Relaxed structures from a DFT study of the aqueous equilibrium [Ce(H2O)9]⁴⁺ + C2H4NO2⁻ ⇌ [Ce(C2H5NO2)(OH)(H2O)5]³⁺ + 3 H2O; ligand, in any protonation state: glycinate

They can include metastable forms and fragments. Learned potentials proposed many of the starting structures.

A dissolved species (2 C, 1 Ce, 20 H, 1 N and 10 O atoms, charge +3, singlet), relaxed in B3LYP-D4 in a continuum of water:
34
pbc="F F F"
Ce 0.121 0.698 0.941
N 0.189 -2.214 -4.178
C 0.635 -2.125 -2.766
C 0.126 -0.857 -2.099
O -0.529 -0.03 -2.756
O 0.433 -0.751 -0.864
H 0.504 -1.404 -4.73
H 0.565 -3.062 -4.626
H 0.264 -3.006 -2.224
H 1.733 -2.136 -2.743
O 1.296 1.253 3.098
O 2.23 -0.815 1.215
O -0.995 1.884 -0.955
O -0.598 3.078 1.521
O -1.59 0.964 2.845
O 1.686 1.832 0.198
O -0.204 -1.429 2.292
O -2.128 -0.498 0.407
H -0.837 -2.253 -4.254
H 1.054 0.699 3.858
H 2.266 1.258 3.07
H 3.032 -0.329 1.465
H 2.417 -1.192 0.34
H -1.946 2.003 -0.802
H -0.92 1.262 -1.732
H -0.346 3.743 0.859
H -0.222 3.391 2.36
H -2.277 1.633 2.692
H -2.056 0.161 3.125
H 1.66 2.783 -0.001
H 0.602 -1.966 2.214
H -0.928 -1.973 1.94
H -2.895 -0.079 0.829
H -2.34 -0.525 -0.54

A dissolved species (2 C, 1 Ce, 18 H, 1 N and 9 O atoms, charge +3, singlet), relaxed in B3LYP-D4 in a continuum of water:
31
pbc="F F F"
Ce 0.15 -0.563 -1.051
N -0.59 1.55 3.351
C -1.524 0.398 3.265
C -1.356 -0.38 1.968
O -2.054 -1.396 1.809
O -0.506 0.078 1.132
H -0.715 2.2 2.563
H 0.393 1.245 3.342
H -1.342 -0.265 4.121
H -2.552 0.779 3.327
O -2.057 0.569 -1.47
O -0.463 -0.755 -3.466
O 2.202 0.172 -2.414
O 2.081 -0.835 0.483
O 1.423 -2.52 -1.913
O 0.482 1.934 -0.785
O -1.061 -2.109 -0.542
H 0.254 -0.953 -4.09
H -1.549 -2.015 0.331
H 1.999 0.805 -3.123
H 2.972 -0.876 0.096
H -2.085 1.515 -1.248
H 1.373 2.268 -0.977
H 2.357 -2.389 -2.141
H -0.744 2.079 4.221
H 0.259 2.262 0.102
H -0.951 -0.005 -3.844
H 2.136 -0.215 1.229
H -2.808 0.166 -1.004
H 1.38 -3.34 -1.393
H 2.897 0.594 -1.882

A dissolved species (2 C, 1 Ce, 16 H, 1 N and 8 O atoms, charge +3, singlet), relaxed in B3LYP-D4 in a continuum of water:
28
pbc="F F F"
Ce -0.057 0.112 1.065
N 1.88 -0.437 -3.661
C 1.32 0.774 -3.012
C 0.824 0.474 -1.617
O 0.92 -0.682 -1.131
O 0.312 1.418 -0.939
H 2.678 -0.821 -3.135
H 1.179 -1.188 -3.746
H 0.491 1.154 -3.624
H 2.102 1.544 -2.964
O 0.554 -2.283 1.307
O -1.879 -1.066 -0.202
O -2.006 1.664 0.831
O -1.446 -0.802 2.918
O -0.081 1.842 2.844
O 1.912 0.432 1.542
H 2.213 -0.217 -4.611
H -0.113 -2.873 1.696
H 0.853 -2.719 0.491
H -2.755 -1.023 0.216
H -1.706 -2.01 -0.36
H -2.751 1.495 1.432
H -2.391 1.694 -0.061
H -1.867 -0.15 3.503
H -2.147 -1.424 2.662
H 0.526 1.707 3.591
H -0.93 2.113 3.231
H 2.365 1.272 1.732

A dissolved species (2 C, 1 Ce, 20 H, 1 N and 10 O atoms, charge +3, singlet), relaxed in B3LYP-D4 in a continuum of water:
34
pbc="F F F"
Ce -0.389 -1.159 -0.342
N 0.254 3.109 2.122
C 1.353 3.046 1.126
C 1.296 1.781 0.284
O 2.134 1.661 -0.633
O 0.395 0.93 0.575
H 0.328 3.961 2.695
H 0.271 2.3 2.76
H 2.311 3.081 1.663
H 1.283 3.926 0.473
O -2.391 0.27 -0.888
O -0.981 -2.079 -2.621
O 0.082 0.436 -2.343
O 0.867 -1.968 1.658
O -1.46 -0.461 1.896
O -1.953 -2.448 0.047
O 0.642 -3.458 -0.743
O 2.092 -1.036 -0.885
H -0.671 3.119 1.67
H -2.236 1.227 -0.814
H -3.169 0.09 -0.336
H -0.898 -1.456 -3.361
H -1.856 -2.489 -2.704
H 0.806 1.049 -2.114
H -0.655 0.997 -2.634
H 1.831 -1.858 1.607
H 0.584 -1.513 2.468
H -1.324 0.491 2.035
H -2.415 -0.611 1.973
H -2.879 -2.259 0.272
H 1.595 -3.522 -0.566
H 0.532 -3.712 -1.674
H 2.315 -0.07 -0.896
H 2.306 -1.373 -1.77

A dissolved species (2 C, 1 Ce, 18 H, 1 N and 9 O atoms, charge +3, singlet), relaxed in B3LYP-D4 in a continuum of water:
31
pbc="F F F"
Ce 0.281 0.418 -0.652
N -1.681 -0.736 2.65
C -0.844 -1.963 2.667
C 0.383 -1.812 1.781
O 0.613 -0.622 1.333
O 1.072 -2.797 1.508
H -1.204 0.055 3.102
H -2.565 -0.892 3.151
H -1.449 -2.803 2.302
H -0.535 -2.175 3.7
O -0.793 2.315 -1.89
O 2.584 1.109 0.098
O -1.702 -0.038 -0.144
O 1.786 1.104 -2.553
O -0.686 -0.639 -2.719
O 1.545 -1.684 -1.086
O -0.023 2.365 0.858
H -1.236 2.052 -2.714
H -1.454 2.816 -1.383
H 2.706 1.14 1.061
H 2.901 1.963 -0.241
H -1.898 -0.448 1.669
H -2.475 0.167 -0.697
H 1.389 1.206 -3.434
H 2.576 0.553 -2.68
H -0.25 -0.478 -3.572
H -1.636 -0.514 -2.874
H 1.575 -2.267 -0.295
H 1.221 -2.232 -1.819
H -0.868 2.376 1.338
H 0.668 2.46 1.535

A dissolved species (2 C, 1 Ce, 20 H, 1 N and 10 O atoms, charge +3, singlet), relaxed in B3LYP-D4 in a continuum of water:
34
pbc="F F F"
Ce 0.527 -0.105 -0.484
N -1.888 0.513 2.593
C -2.879 1.173 1.707
C -2.533 0.966 0.238
O -1.729 -0.002 -0.032
O -3.011 1.727 -0.609
H -2.054 0.758 3.578
H -1.927 -0.512 2.515
H -2.887 2.247 1.932
H -3.877 0.76 1.914
O -0.76 -2.037 -1.507
O 2.048 -2.04 -1.217
O -0.496 1.742 -1.891
O 2.365 1.44 -1.23
O 2.661 -0.254 0.981
O 0.408 1.324 1.055
O 0.258 -1.878 1.28
O 1.008 -0.241 -3.028
H -0.229 -2.833 -1.674
H -1.535 -2.33 -1
H 2.901 -1.775 -1.599
H 2.26 -2.68 -0.519
H -1.437 1.897 -1.654
H -0.048 2.598 -1.797
H 3.14 1.318 -0.656
H 2.667 1.254 -2.135
H 2.518 -0.07 1.923
H 3.16 -1.085 0.951
H 1.151 1.868 1.365
H -0.924 0.809 2.329
H 0.555 -1.603 2.163
H -0.656 -2.187 1.393
H 0.868 -1.116 -3.423
H 0.372 0.353 -3.462

A dissolved species (2 C, 1 Ce, 20 H, 1 N and 10 O atoms, charge +3, singlet), relaxed in B3LYP-D4 in a continuum of water:
34
pbc="F F F"
Ce 1.155 -0.098 -0.342
N -4.54 -0.479 1.079
C -3.515 -0.106 0.072
C -2.109 -0.386 0.579
O -1.179 -0.051 -0.229
O -1.944 -0.9 1.699
H -4.483 -1.476 1.33
H -5.488 -0.301 0.719
H -3.622 0.963 -0.158
H -3.697 -0.683 -0.845
O 0.703 -1.355 1.773
O 3.138 1.194 0.649
O 2.849 0.213 -2.198
O 0.856 -1.979 -1.167
O 0.97 2.347 -1.026
O 0.402 1.477 1.593
O 0.066 0.35 -2.678
O 3.189 -1.526 0.208
H 2.989 -2.474 0.28
H 2.871 1.113 -2.564
H 0.067 -2.214 -1.686
H 3.046 2.157 0.569
H 0.884 -2.302 1.667
H 0.44 -0.189 -3.393
H 1.115 1.698 2.213
H 0.453 2.401 -1.848
H -0.313 1.121 2.146
H 3.329 1.029 1.588
H -0.869 0.092 -2.619
H 3.719 -1.31 0.992
H -0.282 -1.275 1.904
H -4.433 0.06 1.95
H 0.478 2.856 -0.361
H 3.755 0.032 -1.897

A dissolved species (2 C, 1 Ce, 18 H, 1 N and 9 O atoms, charge +3, singlet), relaxed in B3LYP-D4 in a continuum of water:
31
pbc="F F F"
Ce -0.244 0.772 -1.217
N 0.342 -2.091 3.87
C 0.737 -0.941 3.021
C 0.041 -0.983 1.671
O 0.33 -0.003 0.901
O -0.731 -1.916 1.397
H 0.564 -2.991 3.422
H 0.833 -2.064 4.775
H 0.48 -0.011 3.545
H 1.826 -0.971 2.874
O 1.742 -0.783 -1.394
O -0.194 -0.214 -3.538
O -2.397 0.986 0.032
O -1.405 -1.408 -1.134
O -1.204 2.148 -2.417
O 1.739 1.942 -2.195
O 0.103 2.765 0.238
H -0.669 -2.092 4.066
H 2.046 -1.018 -2.286
H 1.621 -1.624 -0.925
H -1 -0.092 -4.066
H 0.042 -1.152 -3.627
H -2.482 0.399 0.802
H -2.569 1.882 0.365
H -1.252 -1.758 -0.212
H -1.065 -2.08 -1.746
H -1.035 2.386 -3.345
H 1.657 2.904 -2.296
H 2.587 1.793 -1.743
H -0.364 3.576 -0.02
H -0.08 2.639 1.184

A dissolved species (2 C, 1 Ce, 20 H, 1 N and 10 O atoms, charge +3, singlet), relaxed in B3LYP-D4 in a continuum of water:
34
pbc="F F F"
Ce 0.044 0.152 1.089
N -0.159 0.742 -4.733
C -0.034 -0.205 -3.597
C -0.082 0.522 -2.261
O 0.063 -0.233 -1.241
O -0.254 1.752 -2.236
H -1.035 1.282 -4.685
H 0.615 1.421 -4.75
H -0.857 -0.929 -3.652
H 0.917 -0.745 -3.694
O -0.033 2.086 0.417
O 1.26 1.627 2.807
O 1.05 -1.061 3.136
O -1.521 0.757 2.962
O 2.485 0.421 0.502
O -1.364 -1.92 1.628
O -2.366 0.465 0.268
O 1.252 -2.059 0.401
H -0.151 0.24 -5.632
H -0.14 2.18 -0.571
H 1.169 1.351 3.734
H 0.968 2.552 2.779
H 2.021 -1.093 3.139
H 0.761 -1.987 3.179
H -1.27 0.419 3.837
H -2.437 0.469 2.817
H 2.955 0.962 1.158
H 2.922 -0.446 0.504
H -2.297 -1.752 1.841
H -1.372 -2.596 0.931
H -2.764 -0.344 -0.093
H -2.423 1.121 -0.445
H 1.096 -2.838 0.957
H 0.982 -2.312 -0.497

A dissolved species (2 C, 1 Ce, 16 H, 1 N and 8 O atoms, charge +3, singlet), relaxed in B3LYP-D4 in a continuum of water:
28
pbc="F F F"
Ce -0.28 0.352 -0.994
N 1.449 0.428 3.802
C 2.181 -0.008 2.588
C 1.323 0.094 1.349
O 1.795 -0.293 0.247
O 0.151 0.569 1.414
H 2.059 0.378 4.63
H 1.118 1.4 3.721
H 3.07 0.626 2.464
H 2.51 -1.047 2.724
O -2.39 -0.016 0.287
O 0.704 2.126 -1.291
O 1.357 -0.655 -2.545
O -2.037 1.986 -1.633
O -1.531 -0.613 -2.918
O -0.46 -2.099 -0.442
H -1.829 2.563 -2.387
H 0.241 -2.631 -0.854
H 0.417 3.029 -1.068
H -2.444 -0.309 -3.053
H -3.157 -0.314 -0.23
H 2.164 -1.012 -2.139
H 0.626 -0.162 3.989
H -2.944 1.668 -1.781
H -1.298 -2.507 -0.719
H -1.556 -1.582 -2.985
H -2.298 -0.653 1.015
H 1.058 -1.317 -3.19

A dissolved species (2 C, 1 Ce, 20 H, 1 N and 10 O atoms, charge +3, singlet), relaxed in B3LYP-D4 in a continuum of water:
34
pbc="F F F"
Ce 0.436 -0.242 -0.585
N -2.559 0.346 1.871
C -1.649 0.327 3.045
C -0.187 0.394 2.623
O 0.044 0.786 1.417
O 0.69 0.062 3.424
H -2.283 -0.395 1.19
H -3.533 0.187 2.159
H -1.884 1.183 3.694
H -1.823 -0.599 3.606
O 1.254 0.53 -2.898
O 1.78 -2.145 -1.474
O -1.565 1.096 -1.327
O 1.751 -1.528 1.213
O 0.903 2.332 -0.651
O -1.082 -1.473 0.19
O 2.88 0.443 -0.384
O -0.7 -1.41 -2.557
H 0.427 2.807 0.049
H 3.327 0.026 0.371
H 1.432 -2.438 1.321
H -0.52 -1.022 -3.429
H -1.725 1.901 -0.808
H -1.403 -2.307 -0.192
H 2.155 0.892 -2.869
H 1.76 -2.264 -2.438
H -2.398 0.598 -1.304
H 2.914 1.402 -0.228
H -1.666 -1.478 -2.491
H 0.71 1.225 -3.303
H -2.523 1.245 1.374
H 1.645 -1.109 2.091
H 2.719 -2.154 -1.222
H 0.673 2.782 -1.479

A dissolved species (2 C, 1 Ce, 18 H, 1 N and 9 O atoms, charge +3, singlet), relaxed in B3LYP-D4 in a continuum of water:
31
pbc="F F F"
Ce 0.059 0.929 -0.687
N -0.772 -3.53 1.01
C -1.412 -2.636 2.008
C -1.285 -1.168 1.63
O -0.71 -0.91 0.518
O -1.743 -0.325 2.419
H -1.191 -3.424 0.076
H -0.875 -4.516 1.288
H -0.937 -2.804 2.983
H -2.475 -2.902 2.083
O 0.558 3.349 -0.577
O -1.129 1.978 1.235
O 0.674 -1.155 -1.93
O 2.525 1.149 -1.308
O 1.516 0.703 1.352
O -1.859 1.034 -1.438
O 0.363 1.621 -3.068
H 0.235 -3.338 0.917
H 1.213 3.698 -1.204
H 0.791 3.713 0.293
H -1.454 1.211 1.787
H -1.921 2.469 0.962
H 0.872 -1.928 -1.377
H 1.401 -1.088 -2.572
H 2.966 1.907 -0.89
H 3.059 0.373 -1.068
H 1.043 0.684 2.201
H 2.198 1.388 1.445
H -2.66 0.802 -0.937
H 1.239 1.435 -3.445
H -0.287 1.283 -3.706

A dissolved species (2 C, 1 Ce, 16 H, 1 N and 8 O atoms, charge +3, singlet), relaxed in B3LYP-D4 in a continuum of water:
28
pbc="F F F"
Ce -0.647 1.136 -0.133
N 2.277 -3.022 0.548
C 0.808 -2.897 0.713
C 0.329 -1.498 0.404
O -0.901 -1.235 0.537
O 1.14 -0.609 0.022
H 2.585 -3.981 0.761
H 2.575 -2.808 -0.415
H 0.313 -3.61 0.039
H 0.545 -3.154 1.748
O -3.076 0.789 0.219
O 1.355 2.229 0.89
O 0.829 1.666 -2.08
O -0.989 1.34 2.31
O -1.379 -0.008 -2.194
O -1.255 3.06 -0.488
H 2.79 -2.386 1.175
H -3.678 1.28 -0.365
H -3.39 -0.131 0.219
H 2.203 1.794 0.697
H 1.48 3.166 0.668
H 1.384 0.926 -2.378
H 1.439 2.407 -1.928
H -1.661 0.756 2.701
H -0.198 1.255 2.867
H -1.379 0.503 -3.02
H -2.236 -0.465 -2.157
H -1.264 3.497 -1.359

A dissolved species (2 C, 1 Ce, 18 H, 1 N and 9 O atoms, charge +3, singlet), relaxed in B3LYP-D4 in a continuum of water:
31
pbc="F F F"
Ce 0.055 0.892 -0.731
N -0.761 -3.49 1.133
C -1.415 -2.565 2.092
C -1.294 -1.111 1.663
O -0.715 -0.892 0.544
O -1.76 -0.241 2.416
H -0.866 -4.467 1.441
H 0.247 -3.3 1.046
H -0.949 -2.696 3.078
H -2.478 -2.835 2.167
O 0.621 3.303 -0.632
O -1.176 2.022 1.125
O 0.662 -1.211 -1.934
O 2.531 1.068 -1.323
O 1.486 0.781 1.356
O -1.853 0.965 -1.51
O 0.384 1.57 -3.112
H -1.168 -3.415 0.191
H 1.337 3.62 -1.207
H 0.797 3.67 0.25
H -1.497 1.282 1.714
H -1.971 2.484 0.814
H 0.881 -1.971 -1.371
H 1.364 -1.158 -2.603
H 2.997 1.78 -0.853
H 3.034 0.259 -1.131
H 2.155 1.482 1.427
H 0.994 0.799 2.193
H -2.661 0.756 -1.01
H -0.25 1.222 -3.759
H 1.269 1.399 -3.476

A dissolved species (2 C, 1 Ce, 18 H, 1 N and 9 O atoms, charge +3, singlet), relaxed in B3LYP-D4 in a continuum of water:
31
pbc="F F F"
Ce -0.786 -0.214 -0.701
N 2.314 0.846 3.273
C 0.895 1.236 3.085
C 0.351 0.734 1.767
O -0.859 0.96 1.485
O 1.092 0.099 0.967
H 2.918 1.221 2.528
H 2.673 1.202 4.17
H 0.301 0.82 3.91
H 0.822 2.332 3.118
O 0.989 1.465 -1.465
O -0.732 -2.047 1.009
O -1.334 -2.392 -1.919
O -1.053 0.031 -3.169
O -1.711 2.072 -1.173
O 1.268 -1.568 -1.363
O -2.795 -0.384 -0.286
H 2.433 -0.177 3.277
H 1.194 1.434 -2.414
H 1.835 1.326 -1.009
H 0.078 -2.584 1.01
H -1.467 -2.677 0.939
H -2.293 -2.544 -1.948
H -0.964 -3.175 -1.479
H -0.691 -0.683 -3.718
H -0.786 0.865 -3.59
H -1.176 2.659 -1.732
H -2.612 2.103 -1.532
H 2.1 -1.089 -1.22
H 1.286 -1.852 -2.292
H -3.29 -0.019 0.468

A dissolved species with 12 outer waters (2 C, 1 Ce, 42 H, 1 N and 21 O atoms, charge +3, singlet), relaxed in B3LYP-D4 in a continuum of water:
67
pbc="F F F"
Ce -2.047 -0.714 0.97
N 0.976 2.091 4.146
C -0.48 1.838 4.238
C -0.967 0.992 3.084
O -2.203 0.745 2.992
O -0.153 0.539 2.235
H 1.224 2.555 3.231
H 1.286 2.702 4.913
H -0.705 1.327 5.184
H -1.008 2.801 4.23
O 1.564 1.412 -0.298
O -1.061 -2.149 2.682
O -2.404 -3.032 0.195
O -3.007 -0.67 -1.353
O -2.111 1.548 0.096
O -0.046 -0.977 -0.333
O -4.025 -0.938 1.58
H 1.518 1.22 4.213
H 1.291 1.886 -1.121
H 0.904 0.696 -0.189
H -0.08 -2.028 2.813
H -1.212 -3.119 2.595
H -2.204 -3.22 -0.751
H -2.068 -3.778 0.743
H -2.865 -1.513 -1.845
H -2.565 0.011 -1.902
H -1.801 2.368 0.58
H -1.902 1.666 -0.859
H 0.729 -1.536 -0.051
H -0.097 -1.046 -1.332
H -4.605 -1.587 1.146
O 2.99 1.655 -4.077
H 3.179 2.064 -4.937
H 3.799 1.781 -3.555
O 2.176 -0.988 -4.277
H 2.872 -1.575 -3.945
H 2.545 -0.077 -4.212
O -1.304 3.717 1.391
H -1.467 4.523 0.879
H -0.322 3.661 1.487
O 3.591 -0.315 -1.019
H 3.491 -0.447 -1.975
H 2.921 0.378 -0.794
O 2.219 -2.249 0.306
H 2.823 -1.644 -0.201
H 2.389 -3.147 -0.017
O -0.192 -1.096 -2.976
H 0.68 -1.059 -3.448
H -0.651 -0.252 -3.155
O -2.061 -2.986 -2.492
H -2.406 -3.515 -3.227
H -1.311 -2.447 -2.844
O 0.856 2.618 -2.647
H 1.598 2.334 -3.235
H 0.853 3.587 -2.669
O -1.504 -4.794 2.075
H -0.724 -5.358 1.951
H -2.153 -5.344 2.542
O -1.578 1.428 -2.636
H -0.699 1.884 -2.696
H -2.16 1.904 -3.248
O 1.566 -1.563 2.903
H 1.906 -1.861 2.029
H 1.27 -0.646 2.738
O 1.379 3.244 1.671
H 1.506 2.565 0.952
H 2.051 3.928 1.528

A dissolved species with 12 outer waters (2 C, 1 Ce, 42 H, 1 N and 21 O atoms, charge +3, singlet), relaxed in B3LYP-D4 in a continuum of water:
67
pbc="F F F"
Ce -1.324 -0.192 0.81
N 2.717 2.045 2.834
C 1.359 2.104 3.421
C 0.389 1.313 2.571
O -0.855 1.47 2.703
O 0.851 0.494 1.73
H 2.707 2.446 1.869
H 3.386 2.575 3.405
H 1.379 1.675 4.434
H 1.035 3.151 3.49
O -0.231 1.559 -0.692
O -0.611 -1.569 2.733
O -1.902 -2.649 0.238
O -2.401 -0.266 -1.436
O -2.776 1.921 0.661
O 0.609 -1.349 -0.345
O -3.145 -0.572 1.759
H 3.069 1.065 2.739
H 0.076 1.273 -1.585
H 0.552 2.02 -0.317
H 0.293 -1.948 2.579
H -1.205 -2.343 2.894
H -2.738 -2.691 -0.301
H -1.224 -3.11 -0.279
H -1.766 -0.69 -2.071
H -2.635 0.63 -1.789
H -2.285 2.662 1.049
H -2.943 2.169 -0.284
H 1.427 -0.799 -0.436
H 0.323 -1.565 -1.265
H -3.78 0.16 1.831
O 2.238 2.642 0.101
H 2.617 3.341 -0.453
H 2.627 1.793 -0.224
O 0.081 2.761 -5.037
H 0.79 3.283 -5.448
H -0.44 2.414 -5.779
O 0.823 0.9 -3.161
H 1.79 0.885 -3.093
H 0.609 1.553 -3.87
O 2.4 -5.126 2.563
H 3.08 -5.519 1.993
H 1.645 -5.732 2.496
O 2.979 0.07 -0.443
H 3.625 -0.21 -1.109
H 3.371 -0.171 0.433
O -3.129 2.259 -2.008
H -4.006 2.429 -2.382
H -2.509 2.918 -2.426
O 3.685 -0.556 2.149
H 3.065 -1.328 2.193
H 4.557 -0.895 2.4
O 1.801 -2.521 1.983
H 2.006 -3.476 2.137
H 1.512 -2.438 1.054
O -2.315 -3.708 2.771
H -1.885 -4.566 2.912
H -2.26 -3.547 1.803
O -1.378 4.025 -3.036
H -0.877 3.631 -3.787
H -1.805 4.814 -3.404
O -0.439 -1.441 -2.868
H 0.065 -0.65 -3.185
H -0.492 -2.066 -3.605
O -4.171 -2.368 -1.178
H -3.752 -1.518 -1.441
H -4.263 -2.872 -2.001

A dissolved species with 12 outer waters (2 C, 1 Ce, 40 H, 1 N and 20 O atoms, charge +3, singlet), relaxed in B3LYP-D4 in a continuum of water:
64
pbc="F F F"
Ce -1.58 1.561 -0.089
N 1.316 -2.797 -0.233
C -0.132 -2.664 0.032
C -0.623 -1.233 -0.017
O -1.811 -0.994 0.319
O 0.136 -0.287 -0.392
H 1.611 -3.8 -0.143
H 1.566 -2.469 -1.18
H -0.694 -3.25 -0.71
H -0.351 -3.075 1.026
O -3.988 1.017 0.216
O 0.472 2.452 1.032
O -0.13 2.434 -1.906
O -1.781 1.295 2.343
O -2.359 0.678 -2.241
O -2.305 3.468 -0.014
H 1.865 -2.217 0.437
H -4.265 0.272 -0.368
H -4.165 0.707 1.137
H 0.72 1.933 1.839
H 1.269 2.48 0.443
H -0.088 1.859 -2.708
H 0.81 2.574 -1.629
H -2.562 0.766 2.644
H -0.971 0.935 2.769
H -1.675 0.446 -2.913
H -3.022 -0.049 -2.186
H -1.735 4.174 0.401
O -0.457 5.082 1.163
H 0.016 4.232 1.304
H -0.687 5.396 2.051
O 2.405 -0.67 1.357
H 3.365 -0.525 1.197
H 1.95 -0.15 0.671
O 5.064 -0.331 0.639
H 5.624 0.29 1.131
H 5.58 -1.153 0.591
O 0.828 0.741 3.118
H 1.476 0.149 2.667
H 1.231 0.999 3.96
O 4.018 0.67 -1.711
H 4.476 0.292 -0.922
H 4.721 0.941 -2.322
O -4.393 -1.023 -1.604
H -4.212 -1.909 -1.25
H -5.196 -1.114 -2.14
O -3.606 -2.501 1.746
H -3.152 -3.134 2.323
H -2.896 -2.096 1.196
O -0.183 0.523 -3.867
H -0.121 0.637 -4.827
H 0.609 0.002 -3.582
O 1.791 -0.79 -2.525
H 2.644 -0.327 -2.363
H 1.238 -0.514 -1.763
O -4.088 -0.029 2.739
H -4.011 -0.996 2.533
H -4.744 0.066 3.446
O 2.369 2.662 -0.869
H 2.849 3.502 -0.911
H 3.004 1.962 -1.174
O 1.972 -5.514 -0.002
H 2.535 -5.845 -0.72
H 2.453 -5.74 0.81

A dissolved species with 12 outer waters (2 C, 1 Ce, 40 H, 1 N and 20 O atoms, charge +3, singlet), relaxed in B3LYP-D4 in a continuum of water:
64
pbc="F F F"
Ce -1.696 1.179 -0.487
N 1.237 -3.116 -0.051
C -0.229 -2.99 -0.11
C -0.694 -1.556 -0.235
O -1.937 -1.336 -0.237
O 0.125 -0.599 -0.339
H 1.505 -4.124 0.022
H 1.673 -2.729 -0.914
H -0.609 -3.554 -0.974
H -0.671 -3.424 0.798
O -4.133 0.633 -0.653
O -0.073 2.193 1.064
O 0.125 2.033 -1.944
O -2.358 0.844 1.853
O -2.043 0.386 -2.808
O -2.389 3.09 -0.679
H 1.618 -2.614 0.778
H -4.259 -0.131 -1.26
H -4.488 0.326 0.215
H 0.126 1.571 1.811
H 0.793 2.454 0.66
H 0.432 1.337 -2.573
H 0.926 2.348 -1.454
H -3.174 0.314 2.004
H -1.619 0.471 2.391
H -1.194 0.08 -3.211
H -2.669 -0.375 -2.835
H -1.753 3.86 -0.679
O 2.053 -1.459 2.175
H 2.703 -1.742 2.836
H 2.541 -0.879 1.545
O -0.611 5.146 -0.67
H -0.075 5.074 0.135
H 0.022 5.004 -1.393
O -3.852 -1.581 -2.281
H -4.371 -2.25 -2.752
H -3.306 -2.052 -1.625
O 0.044 0.296 2.993
H 0.728 -0.375 2.764
H 0.213 0.563 3.927
O -4.818 -0.327 1.846
H -5.521 0.067 2.387
H -4.958 -1.286 1.896
O 2.118 -2.091 -2.599
H 3.026 -1.746 -2.569
H 2.162 -2.835 -3.221
O 2.81 0.036 -0.013
H 3.416 -0.41 -0.624
H 1.908 -0.239 -0.29
O 3.918 4.786 -0.282
H 4.481 4.815 0.508
H 4.543 4.793 -1.025
O 2.167 2.68 -0.326
H 2.834 3.407 -0.306
H 2.635 1.819 -0.225
O 0.516 -0.079 -3.629
H 1.079 -0.811 -3.28
H 0.779 0.045 -4.553
O 0.408 1.117 5.596
H 0.712 0.42 6.2
H 1.072 1.819 5.684
O 1.84 -5.876 0.062
H 2.784 -6.088 0.138
H 1.427 -6.331 0.814
